Relaxed structures: Fm-3m Au(100) on P21/c Ba3P14(010)

15 cells of Au(100) on 2 of Ba3P14(010), with [01-3] along [100]; the film is strained by +2.5% and +0.5% in the plane and −2.7% along its normal. The learned potential PET-MAD placed the film on the substrate, for up to three pairs of terminations. DFT then relaxed up to 6 Å on each side of the interface, with the rest of the substrate held and the rest of the film rigid, and the same atoms of each slab alone.

The interface (Au90Ba18P84), relaxed in r2SCAN+rVV10:
192
Lattice="6.5364 0 0 -0.1574 19.9707 0 0 0 44.8" pbc="T T F"
P 4.263 3.497 6.764
P 4.184 13.482 6.764
P 5.754 2.147 7.649
P 5.675 12.132 7.649
P 4.533 0.358 7.995
P 4.455 10.344 7.995
P 2.745 3.337 8.255
P 2.666 13.323 8.255
Ba 4.973 5.82 8.775
Ba 4.895 15.806 8.775
P 2.938 1.266 9.091
P 2.86 11.251 9.091
P 5.939 3.013 9.688
P 5.86 12.998 9.688
P 3.857 2.959 10.263
P 3.779 12.944 10.263
Ba 6.534 0.029 10.5
P 2.52 6.875 10.547
Ba 6.456 10.014 10.5
P 2.441 16.861 10.547
P 0.498 6.824 11.252
P 0.42 16.809 11.252
P 3.567 8.584 11.543
P 3.488 18.57 11.543
P 3.822 6.453 12.345
P 3.743 16.438 12.345
Ba 1.342 3.729 12.422
Ba 1.263 13.714 12.422
P 2.104 9.506 12.824
P 2.025 19.491 12.824
P 0.879 7.731 13.229
P 0.8 17.717 13.229
P 5.725 1.393 13.364
P 5.646 11.378 13.364
P 2.417 6.385 13.997
P 2.339 16.37 13.997
P 4.187 2.739 14.132
P 4.108 12.724 14.132
P 5.412 4.513 14.537
P 5.333 14.499 14.537
P 0.589 1.471 15.005
Ba 4.557 8.749 14.969
P 0.51 11.456 15.005
Ba 4.478 18.734 14.969
P 0.321 3.589 15.826
P 0.243 13.575 15.826
P 3.825 1.83 16.102
P 3.746 11.816 16.102
P 5.85 1.869 16.821
P 5.771 11.854 16.821
Ba 3.229 4.993 16.929
Ba 3.15 14.978 16.929
P 0.608 8.117 17.037
P 0.529 18.102 17.037
P 2.633 8.155 17.756
P 2.554 18.14 17.756
P 6.137 6.396 18.032
P 6.058 16.381 18.032
Ba 1.901 1.236 18.889
P 5.869 8.515 18.853
Ba 1.822 11.222 18.889
P 5.79 18.5 18.853
P 1.046 5.472 19.321
P 0.967 15.457 19.321
P 2.271 7.247 19.726
P 2.192 17.232 19.726
P 4.04 3.6 19.861
P 3.962 13.585 19.861
P 0.733 8.593 20.494
P 0.654 18.578 20.494
P 5.579 2.254 20.629
P 5.5 12.239 20.629
P 4.295 0.516 21.032
P 4.328 10.425 21.03
P 2.656 3.61 21.505
Ba 5.157 6.211 21.499
P 2.528 13.44 21.483
Ba 5.065 16.2 21.468
P 2.849 1.49 22.317
P 2.819 11.313 22.281
P 5.969 3.169 22.591
P 5.816 13.079 22.638
P 3.952 3.181 23.315
P 3.774 13.022 23.322
P 2.077 16.594 23.299
Ba 6.275 0.046 23.467
P 2.817 7.549 23.469
Ba 0.025 9.799 23.513
P 3.426 18.235 23.873
P 0.963 6.655 24.136
P 0.22 16.924 24.348
P 3.568 9.223 24.803
P 3.629 16.293 24.958
P 4.307 7.124 25.109
Ba 1.183 13.764 25.211
P 2.301 19.599 25.152
Ba 1.43 3.429 25.276
P 2.058 10.213 26.017
P 0.96 18.085 26.074
P 1.093 6.681 26.34
Au 4.098 0.596 26.535
P 3.179 6.056 26.634
P 2.497 16.7 26.767
Au 5.833 2.325 27.616
Au 6.441 5.108 27.63
Au 1.144 8.701 27.647
Au 3.042 11.626 27.606
Au 6.364 19.541 27.617
Au 3.65 4.006 27.756
Au 5.34 10.128 27.895
Au 2.003 1.712 28.077
Au 4.457 7.385 28.145
Au 0.37 12.463 28.076
Au 4.546 13.882 28.055
Au 1.867 14.91 28.128
Au 5.94 16.355 28.135
Au 3.743 18.073 28.144
Au 1.292 3.897 29.805
Au -0.034 7.732 29.924
Au 1.212 10.38 29.878
Au 0.097 1.155 30.048
Au 3.979 2.414 29.977
Au 5.112 5.108 30.023
Au 2.51 6.453 29.977
Au 2.522 13.037 30.025
Au 1.347 17.232 30.015
Au 2.581 19.783 30.001
Au 3.76 9.176 30.052
Au 5.066 11.781 30.098
Au -0.062 14.461 30.134
Au 3.862 15.844 30.077
Au 5.372 18.557 30.134
Au 4.63 0.541 32.014
Au 2.009 1.869 31.995
Au 5.93 3.157 31.964
Au 3.236 4.467 31.99
Au 0.621 5.776 31.971
Au 4.56 7.14 31.995
Au 1.888 8.438 31.995
Au 5.844 9.779 32
Au 3.16 11.107 32.026
Au 0.58 12.41 32.003
Au 4.498 13.799 32.037
Au 1.914 15.119 32.013
Au 5.851 16.472 32.036
Au 3.243 17.816 32.025
Au 0.639 19.164 32.08
Au 0.045 1.151 33.998
Au 3.956 2.483 33.998
Au 1.331 3.814 33.998
Au 5.242 5.145 33.998
Au 2.617 6.477 33.998
Au -0.008 7.808 33.998
Au 3.903 9.139 33.998
Au 1.278 10.471 33.998
Au 5.19 11.802 33.998
Au 2.565 13.134 33.998
Au -0.06 14.465 33.998
Au 3.851 15.796 33.998
Au 1.226 17.128 33.998
Au 5.137 18.459 33.998
Au 2.512 19.791 33.998
Au 4.622 0.479 36.015
Au 1.997 1.81 36.015
Au 5.908 3.142 36.015
Au 3.283 4.473 36.015
Au 0.658 5.804 36.015
Au 4.569 7.136 36.015
Au 1.944 8.467 36.015
Au 5.856 9.799 36.015
Au 3.231 11.13 36.015
Au 0.605 12.461 36.015
Au 4.517 13.793 36.015
Au 1.892 15.124 36.015
Au 5.803 16.455 36.015
Au 3.178 17.787 36.015
Au 0.553 19.118 36.015
Au 0.042 1.145 37.994
Au 3.954 2.477 37.994
Au 1.329 3.808 37.994
Au 5.24 5.14 37.994
Au 2.615 6.471 37.994
Au -0.01 7.802 37.994
Au 3.901 9.134 37.994
Au 1.276 10.465 37.994
Au 5.188 11.796 37.994
Au 2.562 13.128 37.994
Au -0.063 14.459 37.994
Au 3.849 15.791 37.994
Au 1.224 17.122 37.994
Au 5.135 18.453 37.994
Au 2.51 19.785 37.994

The strained slab of Fm-3m Au(100) alone (Au90), relaxed in r2SCAN+rVV10:
90
Lattice="6.5364 0 0 -0.1574 19.9707 0 0 0 23.04" pbc="T T F"
Au 4.634 0.478 6.566
Au 2.006 1.808 6.566
Au 5.918 3.141 6.566
Au 3.294 4.47 6.566
Au 0.666 5.801 6.566
Au 4.579 7.132 6.566
Au 1.954 8.465 6.566
Au 5.865 9.796 6.567
Au 3.24 11.127 6.567
Au 0.615 12.459 6.567
Au 4.526 13.79 6.567
Au 1.9 15.122 6.566
Au 5.812 16.454 6.566
Au 3.187 17.786 6.566
Au 0.563 19.117 6.566
Au 0.05 1.144 8.535
Au 3.961 2.474 8.534
Au 1.336 3.806 8.533
Au 5.247 5.137 8.535
Au 2.621 6.468 8.532
Au -0.003 7.799 8.533
Au 3.909 9.13 8.533
Au 1.283 10.462 8.534
Au 5.194 11.794 8.534
Au 2.569 13.125 8.534
Au -0.056 14.457 8.534
Au 3.855 15.788 8.533
Au 1.23 17.12 8.533
Au 5.142 18.451 8.534
Au 2.518 19.783 8.533
Au 4.629 0.478 10.532
Au 2.004 1.81 10.532
Au 5.915 3.142 10.532
Au 3.29 4.473 10.532
Au 0.665 5.804 10.532
Au 4.576 7.136 10.532
Au 1.952 8.467 10.531
Au 5.863 9.798 10.532
Au 3.238 11.13 10.532
Au 0.613 12.461 10.532
Au 4.524 13.793 10.532
Au 1.899 15.124 10.531
Au 5.81 16.455 10.531
Au 3.185 17.786 10.532
Au 0.56 19.118 10.532
Au 0.048 1.145 12.523
Au 3.959 2.476 12.523
Au 1.334 3.808 12.523
Au 5.245 5.139 12.523
Au 2.62 6.47 12.523
Au -0.005 7.802 12.523
Au 3.906 9.133 12.523
Au 1.281 10.464 12.523
Au 5.193 11.796 12.523
Au 2.568 13.127 12.523
Au -0.057 14.459 12.523
Au 3.854 15.79 12.523
Au 1.229 17.121 12.523
Au 5.14 18.453 12.523
Au 2.515 19.784 12.523
Au 4.625 0.472 14.54
Au 2 1.804 14.54
Au 5.911 3.135 14.54
Au 3.286 4.466 14.54
Au 0.661 5.798 14.54
Au 4.572 7.129 14.54
Au 1.947 8.461 14.54
Au 5.859 9.792 14.54
Au 3.234 11.123 14.54
Au 0.608 12.455 14.54
Au 4.52 13.786 14.54
Au 1.895 15.117 14.54
Au 5.806 16.449 14.54
Au 3.181 17.78 14.54
Au 0.556 19.112 14.54
Au 0.045 1.139 16.519
Au 3.957 2.47 16.519
Au 1.332 3.802 16.519
Au 5.243 5.133 16.519
Au 2.618 6.465 16.519
Au -0.007 7.796 16.519
Au 3.904 9.127 16.519
Au 1.279 10.459 16.519
Au 5.19 11.79 16.519
Au 2.566 13.121 16.519
Au -0.06 14.453 16.519
Au 3.852 15.784 16.519
Au 1.227 17.116 16.519
Au 5.138 18.447 16.519
Au 2.513 19.778 16.519
